Relaxed structures from a DFT study of these cases:
- Mo(CO)6 adsorbed on a full inhibitor layer of 2,2,6,6-tetramethyl-3,5-heptanedione (enol) (bound by Hthd → C11H19O2* + ½ H2; 1.3 per nm²) on bare Mo(110)
- the reaction Mo(CO)6 → Mo(CO)5* + CO* at a full inhibitor layer of 2,2,6,6-tetramethyl-3,5-heptanedione (enol) (bound by Hthd → C11H19O2* + ½ H2; 1.3 per nm²) on bare Mo(110)
- the reaction Mo(CO)6 → Mo(CO)6* (between the inhibitors) at a full inhibitor layer of 2,2,6,6-tetramethyl-3,5-heptanedione (enol) (bound by Hthd → C11H19O2* + ½ H2; 1.3 per nm²) on bare Mo(110)
- Mo(CO)6 adsorbed on a full inhibitor layer of 2,2,6,6-tetramethyl-3,5-heptanedione (enol) (bound by Hthd → C11H19O2* + ½ H2; 1.3 per nm²), less one molecule per cell, on bare Mo(110)
- the reaction Mo(CO)6 → Mo(CO)5* + CO* at a full inhibitor layer of 2,2,6,6-tetramethyl-3,5-heptanedione (enol) (bound by Hthd → C11H19O2* + ½ H2; 1.3 per nm²), less one molecule per cell, on bare Mo(110)

They can include metastable forms and reference structures, such as a clean host or a free molecule. Learned potentials proposed many of the starting structures, and made any amorphous part.

A slab (C17H19Mo89O8), relaxed in r2SCAN+rVV10 with the first 44 atoms held:
133
Lattice="12.9631 0 0 -6.1003 11.8623 0 0 0 25" pbc="T T F"
Mo 6.482 0 6
Mo 9.15 0.539 6
Mo 11.819 1.078 6
Mo 1.525 1.618 6
Mo 4.194 2.157 6
Mo 6.863 2.696 6
Mo 9.532 3.235 6
Mo -0.762 3.774 6
Mo 1.906 4.314 6
Mo 4.575 4.853 6
Mo 7.244 5.392 6
Mo -3.05 5.931 6
Mo -0.381 6.47 6
Mo 2.288 7.01 6
Mo 4.957 7.549 6
Mo 7.625 8.088 6
Mo -2.669 8.627 6
Mo 0 9.166 6
Mo 2.669 9.706 6
Mo 5.338 10.245 6
Mo -4.957 10.784 6
Mo -2.288 11.323 6
Mo 0 0 8.223
Mo 2.669 0.539 8.223
Mo 5.338 1.078 8.223
Mo 8.007 1.618 8.223
Mo 10.676 2.157 8.223
Mo 0.381 2.696 8.223
Mo 3.05 3.235 8.223
Mo 5.719 3.774 8.223
Mo 8.388 4.314 8.223
Mo -1.906 4.853 8.223
Mo 0.763 5.392 8.223
Mo 3.431 5.931 8.223
Mo 6.1 6.47 8.223
Mo 8.769 7.01 8.223
Mo -1.525 7.549 8.223
Mo 1.144 8.088 8.223
Mo 3.813 8.627 8.223
Mo 6.482 9.166 8.223
Mo -3.813 9.706 8.223
Mo -1.144 10.245 8.223
Mo 1.525 10.784 8.223
Mo 4.194 11.323 8.223
Mo 9.149 0.523 10.431
Mo 1.532 1.616 10.447
Mo 4.194 2.172 10.446
Mo 4.606 4.826 10.376
Mo 7.271 5.361 10.437
Mo -3.027 5.912 10.427
Mo -2.693 8.611 10.45
Mo 2.661 9.731 10.439
Mo 6.467 0.029 10.494
Mo 11.815 1.085 10.478
Mo 6.862 2.692 10.482
Mo 9.546 3.224 10.46
Mo -0.731 3.791 10.454
Mo 1.925 4.336 10.476
Mo -0.364 6.493 10.477
Mo 2.286 7.028 10.469
Mo 4.975 7.539 10.497
Mo 7.636 8.06 10.452
Mo -0.01 9.204 10.455
Mo 5.316 10.237 10.468
Mo -4.982 10.763 10.496
Mo -2.296 11.327 10.456
Mo 0.037 0.12 12.62
Mo 2.634 0.531 12.58
Mo 10.723 2.212 12.588
Mo 0.408 2.76 12.612
Mo 3.066 3.221 12.578
Mo 5.778 3.696 12.634
Mo 8.496 4.377 12.596
Mo -1.843 4.904 12.576
Mo 3.57 5.796 12.598
Mo 6.149 6.332 12.599
Mo 8.764 7.024 12.631
Mo -1.557 7.54 12.574
Mo -1.257 10.17 12.575
Mo 5.265 1.065 12.704
Mo 8.153 1.614 12.679
Mo 0.752 5.408 12.732
Mo 1.128 8.134 12.656
Mo 3.663 8.634 12.683
Mo -3.825 9.761 12.653
Mo 4.217 11.322 12.653
Mo 6.352 9.233 12.753
Mo 1.482 10.789 12.766
C 2.671 7.045 13.902
C 7.005 7.601 14.003
O -0.361 11.395 14.025
O 6.399 2.239 14.12
C 4.93 9.871 14.146
O 8.06 8.437 14.203
O 1.415 6.829 14.36
H 9.102 4.322 14.642
C 7.616 1.849 14.737
C 7.84 0.415 14.751
O 4.587 10.952 14.753
C 0.793 11.162 14.809
H 7.295 4.539 14.917
Mo 4.889 7.624 14.893
H 8.763 0.166 15.258
H 10.253 2.277 15.296
C 8.24 4.199 15.346
H -0.957 9.076 15.326
C 4.941 5.724 15.509
H 0.652 8.402 15.65
C 8.187 2.754 15.829
O 4.904 4.666 15.973
C -0.1 9.099 16.01
C 9.612 2.321 16.188
H 8.481 4.891 16.157
C 0.45 10.513 16.152
C 3.495 7.651 16.341
C 6.106 8.426 16.278
H -1.597 11.256 16.273
H 2.561 10.1 16.5
H 9.647 1.347 16.675
H 5.707 0.576 16.79
C -0.649 11.38 16.799
H 6.267 2.909 16.86
H 10.048 3.053 16.871
H -0.451 8.747 16.983
C 1.698 10.499 17.037
C 7.308 2.683 17.089
O 6.791 8.894 17.066
O 2.764 7.53 17.216
H 1.951 11.502 17.386
H 7.365 1.694 17.542
H 7.66 3.409 17.825
H -0.791 11.069 17.837
H 1.522 9.872 17.912

A slab (C11H19Mo88O2), relaxed in r2SCAN+rVV10 with the first 44 atoms held:
120
Lattice="12.9631 0 0 -6.1003 11.8623 0 0 0 25" pbc="T T F"
Mo 6.482 0 6
Mo 9.15 0.539 6
Mo 11.819 1.078 6
Mo 1.525 1.618 6
Mo 4.194 2.157 6
Mo 6.863 2.696 6
Mo 9.532 3.235 6
Mo -0.762 3.774 6
Mo 1.906 4.314 6
Mo 4.575 4.853 6
Mo 7.244 5.392 6
Mo -3.05 5.931 6
Mo -0.381 6.47 6
Mo 2.288 7.01 6
Mo 4.957 7.549 6
Mo 7.625 8.088 6
Mo -2.669 8.627 6
Mo 0 9.166 6
Mo 2.669 9.706 6
Mo 5.338 10.245 6
Mo -4.957 10.784 6
Mo -2.288 11.323 6
Mo 0 0 8.223
Mo 2.669 0.539 8.223
Mo 5.338 1.078 8.223
Mo 8.007 1.618 8.223
Mo 10.676 2.157 8.223
Mo 0.381 2.696 8.223
Mo 3.05 3.235 8.223
Mo 5.719 3.774 8.223
Mo 8.388 4.314 8.223
Mo -1.906 4.853 8.223
Mo 0.763 5.392 8.223
Mo 3.431 5.931 8.223
Mo 6.1 6.47 8.223
Mo 8.769 7.01 8.223
Mo -1.525 7.549 8.223
Mo 1.144 8.088 8.223
Mo 3.813 8.627 8.223
Mo 6.482 9.166 8.223
Mo -3.813 9.706 8.223
Mo -1.144 10.245 8.223
Mo 1.525 10.784 8.223
Mo 4.194 11.323 8.223
Mo 9.159 0.525 10.434
Mo -0.754 3.778 10.45
Mo 9.911 5.929 10.442
Mo -2.673 8.618 10.425
Mo 2.671 9.7 10.449
Mo 6.48 0.029 10.503
Mo 11.822 1.092 10.456
Mo 1.537 1.609 10.459
Mo 4.199 2.173 10.46
Mo 6.85 2.708 10.497
Mo 9.528 3.236 10.462
Mo 1.912 4.315 10.461
Mo 4.57 4.865 10.452
Mo 7.242 5.39 10.473
Mo -0.378 6.476 10.453
Mo 2.285 7.01 10.47
Mo 4.959 7.545 10.468
Mo 7.623 8.092 10.456
Mo 0.014 9.179 10.48
Mo 5.337 10.249 10.466
Mo -4.962 10.783 10.456
Mo -2.278 11.322 10.46
Mo 12.958 0.002 12.612
Mo 2.643 0.543 12.58
Mo 10.715 2.175 12.599
Mo 0.394 2.704 12.601
Mo 3.049 3.23 12.575
Mo 8.47 4.405 12.644
Mo -1.868 4.864 12.591
Mo 0.766 5.378 12.596
Mo 3.454 5.904 12.596
Mo 6.099 6.458 12.589
Mo 8.769 7.05 12.585
Mo -1.545 7.535 12.58
Mo 1.144 8.078 12.628
Mo 3.813 8.623 12.584
Mo 6.471 9.171 12.6
Mo -3.823 9.712 12.596
Mo -1.231 10.188 12.583
Mo 4.217 11.318 12.558
Mo 5.267 1.04 12.727
Mo 8.153 1.641 12.695
Mo 5.754 3.749 12.661
Mo 1.566 10.806 12.723
O 6.34 2.21 14.131
O -0.365 11.346 14.115
C 7.562 1.835 14.745
C 7.84 0.399 14.762
H 8.958 4.326 14.759
C 0.867 11.093 14.756
H 7.15 4.542 14.985
H 1.291 8.286 14.952
H -0.483 8.655 14.988
H 8.776 0.206 15.272
C 8.082 4.189 15.44
C 0.456 8.711 15.548
H 10.119 2.292 15.589
C 8.007 2.736 15.895
H 2.943 9.883 16.042
C 0.781 10.147 15.961
H 8.298 4.862 16.273
C 9.39 2.329 16.407
H 0.357 8.063 16.423
H -1.312 10.578 16.388
H 5.974 2.873 16.677
C 2.114 10.128 16.713
H 9.379 1.36 16.907
C -0.342 10.643 16.886
C 6.977 2.627 17.031
H 9.738 3.069 17.131
H 2.32 11.085 17.195
H -0.181 11.681 17.176
H 6.964 1.614 17.436
H 2.077 9.365 17.493
H 7.236 3.312 17.841
H -0.377 10.034 17.792

A slab (C17H19Mo89O8), relaxed in r2SCAN+rVV10 with the first 44 atoms held:
133
Lattice="12.9631 0 0 -6.1003 11.8623 0 0 0 25" pbc="T T F"
Mo 6.482 0 6
Mo 9.15 0.539 6
Mo 11.819 1.078 6
Mo 1.525 1.618 6
Mo 4.194 2.157 6
Mo 6.863 2.696 6
Mo 9.532 3.235 6
Mo -0.762 3.774 6
Mo 1.906 4.314 6
Mo 4.575 4.853 6
Mo 7.244 5.392 6
Mo -3.05 5.931 6
Mo -0.381 6.47 6
Mo 2.288 7.01 6
Mo 4.957 7.549 6
Mo 7.625 8.088 6
Mo -2.669 8.627 6
Mo 0 9.166 6
Mo 2.669 9.706 6
Mo 5.338 10.245 6
Mo -4.957 10.784 6
Mo -2.288 11.323 6
Mo 0 0 8.223
Mo 2.669 0.539 8.223
Mo 5.338 1.078 8.223
Mo 8.007 1.618 8.223
Mo 10.676 2.157 8.223
Mo 0.381 2.696 8.223
Mo 3.05 3.235 8.223
Mo 5.719 3.774 8.223
Mo 8.388 4.314 8.223
Mo -1.906 4.853 8.223
Mo 0.763 5.392 8.223
Mo 3.431 5.931 8.223
Mo 6.1 6.47 8.223
Mo 8.769 7.01 8.223
Mo -1.525 7.549 8.223
Mo 1.144 8.088 8.223
Mo 3.813 8.627 8.223
Mo 6.482 9.166 8.223
Mo -3.813 9.706 8.223
Mo -1.144 10.245 8.223
Mo 1.525 10.784 8.223
Mo 4.194 11.323 8.223
Mo 9.178 0.51 10.435
Mo 4.207 2.161 10.441
Mo -0.737 3.803 10.439
Mo 4.605 4.834 10.391
Mo 9.911 5.926 10.439
Mo -0.398 6.502 10.422
Mo 2.245 7.049 10.408
Mo -2.692 8.626 10.432
Mo -0.029 9.226 10.448
Mo 6.491 0.032 10.501
Mo 11.846 1.104 10.482
Mo 1.545 1.63 10.506
Mo 6.894 2.679 10.464
Mo 9.545 3.216 10.468
Mo 1.91 4.324 10.495
Mo 7.246 5.375 10.494
Mo 4.957 7.548 10.472
Mo 7.6 8.065 10.457
Mo 2.67 9.706 10.477
Mo 5.325 10.223 10.469
Mo -4.97 10.778 10.481
Mo -2.291 11.342 10.463
Mo 3.483 5.932 12.488
Mo 10.747 2.149 12.573
Mo 8.541 4.381 12.639
Mo -1.825 4.855 12.568
Mo 8.76 7.021 12.586
Mo -1.535 7.556 12.557
Mo 1.091 8.095 12.576
Mo 6.391 9.047 12.631
Mo -3.847 9.674 12.555
Mo -1.221 10.185 12.578
Mo 4.21 11.29 12.583
Mo 6.809 11.734 12.641
Mo 2.684 0.581 12.665
Mo 5.28 1.058 12.707
Mo 8.162 1.625 12.708
Mo 3.16 3.218 12.673
Mo 5.754 3.738 12.664
Mo 0.702 5.47 12.693
Mo 6.161 6.445 12.727
Mo 3.797 8.662 12.72
Mo 0.501 2.747 12.79
Mo 1.504 10.856 12.751
C 2.123 6.734 13.919
C 0.928 1.326 14.046
C 4.377 4.781 13.995
O 6.388 2.191 14.101
O -0.343 11.384 14.074
O 2.363 8 14.31
O 5.62 5.044 14.408
O 1.324 0.236 14.532
H 9.416 4.018 14.724
H 7.666 4.615 14.713
C 7.854 0.413 14.799
C 7.59 1.847 14.766
Mo 2.303 4.713 14.801
C 0.842 11.132 14.806
H 0.247 8.355 15.243
H 8.769 0.192 15.335
C 8.475 4.148 15.299
H -1.217 9.346 15.43
C 0.435 4.629 15.604
C 2.772 2.992 15.782
C 8.03 2.804 15.876
C -0.248 9.093 15.874
H 10.04 1.961 15.98
H 2.584 9.4 16.044
H 8.702 4.876 16.08
C 0.611 10.337 16.097
O -0.578 4.578 16.153
H 6.032 3.565 16.301
C 3.051 5.789 16.328
O 3.082 2.07 16.393
H -1.066 11.653 16.615
C 9.212 2.22 16.65
C 1.947 9.949 16.735
C 6.848 3.068 16.826
H -0.449 8.619 16.838
H 2.488 10.826 17.096
C -0.153 11.258 17.066
H 8.928 1.332 17.218
O 3.488 6.45 17.155
H 6.466 2.146 17.259
H 6.577 0.231 17.371
H 9.583 2.965 17.356
H 7.177 3.718 17.639
H 1.759 9.309 17.599
H -0.427 10.701 17.964
